Relaxed structures: AlAs0.0625P0.375Sb0.5625/InP on In0.5Al0.5As(001)

Each layer is strained to the substrate's lattice, and an alloy is one quasirandom cell.

Bulk AlAs0.0625P0.375Sb0.5625, strained in its (001) plane (16 Al, 1 As, 6 P and 9 Sb atoms), relaxed in r2SCAN+rVV10:
32
Lattice="8.3099 0 0 0 8.3099 0 0 0 11.6773" pbc="T T T"
Al 4.116 4.15 0.444
Al 4.049 0.016 0.531
Al 0.022 3.967 0.594
Al 0.122 0.173 0.679
As 2.137 0.075 2.089
Sb 6.192 0.055 2.11
Sb 2.123 4.113 2.119
Sb 6.175 4.094 2.109
Al 2.088 6.358 3.475
Al 6.24 6.231 3.647
Al 2.228 1.984 3.653
Al 6.035 2.07 3.815
Sb 0.045 2.063 5.153
P 4.059 2.055 5.176
Sb 0.083 6.25 5.165
Sb 4.09 6.242 5.162
Al 4 0.153 6.617
Al 3.987 3.99 6.595
Al 0.177 0.01 6.779
Al 0.192 4.146 6.753
P 2.144 0.044 8.129
Sb 6.193 0.046 8.085
P 2.145 4.106 8.127
Sb 6.195 4.107 8.09
Al 2.221 6.232 9.358
Al 2.106 2.073 9.491
Al 6.043 6.247 9.599
Al 6.233 2.059 9.736
P 0.074 2.048 10.873
P 4.1 2.063 10.887
Sb 0.043 6.244 10.901
P 4.061 6.254 10.896

A superlattice of the two layers (24 Al, 2 As, 24 In, 31 P and 15 Sb atoms), relaxed in r2SCAN:
96
Lattice="8.3099 0 0 0 8.3099 0 0 0 35.199" pbc="T T T"
Al 8.296 4.117 0.631
Al 4.167 4.161 0.58
Al 0.074 0.037 0.717
Al 4.088 0.003 0.668
As 2.104 0.046 2.121
Sb 2.099 4.132 2.148
Sb 6.211 0.03 2.228
Sb 6.206 4.118 2.226
Al 2.089 6.354 3.53
Al 2.192 1.98 3.661
Al 6.237 6.231 3.765
Al 6.06 2.07 3.879
Sb 0.053 2.062 5.21
P 4.043 2.055 5.177
Sb 0.098 6.249 5.231
Sb 4.074 6.241 5.227
Al 3.994 0.167 6.639
Al 3.98 3.977 6.617
Al 0.181 0.011 6.823
Al 0.197 4.144 6.796
P 2.149 0.049 8.149
Sb 6.187 0.051 8.105
P 2.15 4.102 8.147
Sb 6.19 4.105 8.107
Al 2.223 6.233 9.354
Al 2.108 2.074 9.491
Al 6.04 6.247 9.608
Al 6.23 2.063 9.749
P 0.086 2.051 10.858
P 4.089 2.065 10.878
Sb 0.054 6.244 10.892
P 4.05 6.254 10.887
Al 4.095 4.151 12.099
Al 4.033 0.018 12.18
Al 0.144 0.179 12.33
Al 0.049 3.963 12.252
Sb 6.193 0.064 13.701
Sb 6.177 4.082 13.704
As 2.143 0.086 13.765
Sb 2.129 4.109 13.811
Al 2.078 6.37 15.146
Al 6.253 6.231 15.194
Al 2.262 1.98 15.357
Al 6.023 2.067 15.4
Sb 8.308 2.053 16.723
Sb 4.15 6.25 16.728
P 4.132 2.045 16.818
Sb 0.025 6.259 16.753
In 4.162 0.082 18.448
In 4.132 4.058 18.399
In 0.022 4.136 18.506
In 8.297 0.019 18.556
P 2.106 4.131 19.945
P 6.204 4.134 19.904
P 2.104 0.019 19.952
P 6.2 0.021 19.968
In 2.082 2.077 21.438
In 6.227 2.094 21.428
In 2.104 6.23 21.391
In 6.201 6.216 21.384
P 8.306 6.228 22.832
P 4.157 2.081 22.899
P 8.307 2.081 22.885
P 4.154 6.228 22.887
In 8.309 4.168 24.332
In 4.156 8.307 24.349
In 8.307 8.296 24.326
In 4.153 4.157 24.356
P 2.07 4.158 25.807
P 6.237 4.158 25.807
P 2.071 8.307 25.806
P 6.237 8.306 25.807
In 2.075 2.08 27.271
In 6.232 2.078 27.269
In 2.075 6.23 27.275
In 6.234 6.232 27.273
P 4.155 2.082 28.743
P 8.307 2.084 28.736
P 4.156 6.227 28.734
P 8.308 6.227 28.737
In 0.003 0.001 30.188
In 4.164 4.161 30.217
In 8.3 4.156 30.21
In 4.151 8.303 30.196
P 6.237 8.302 31.646
P 2.073 4.163 31.667
P 6.237 4.164 31.701
P 2.072 8.302 31.658
In 6.231 2.05 33.124
In 2.08 2.075 33.108
In 2.054 6.235 33.141
In 6.251 6.262 33.156
P 0.008 2.054 34.6
P 4.15 2.06 34.597
P 4.146 6.259 34.602
P 0.004 6.252 34.674
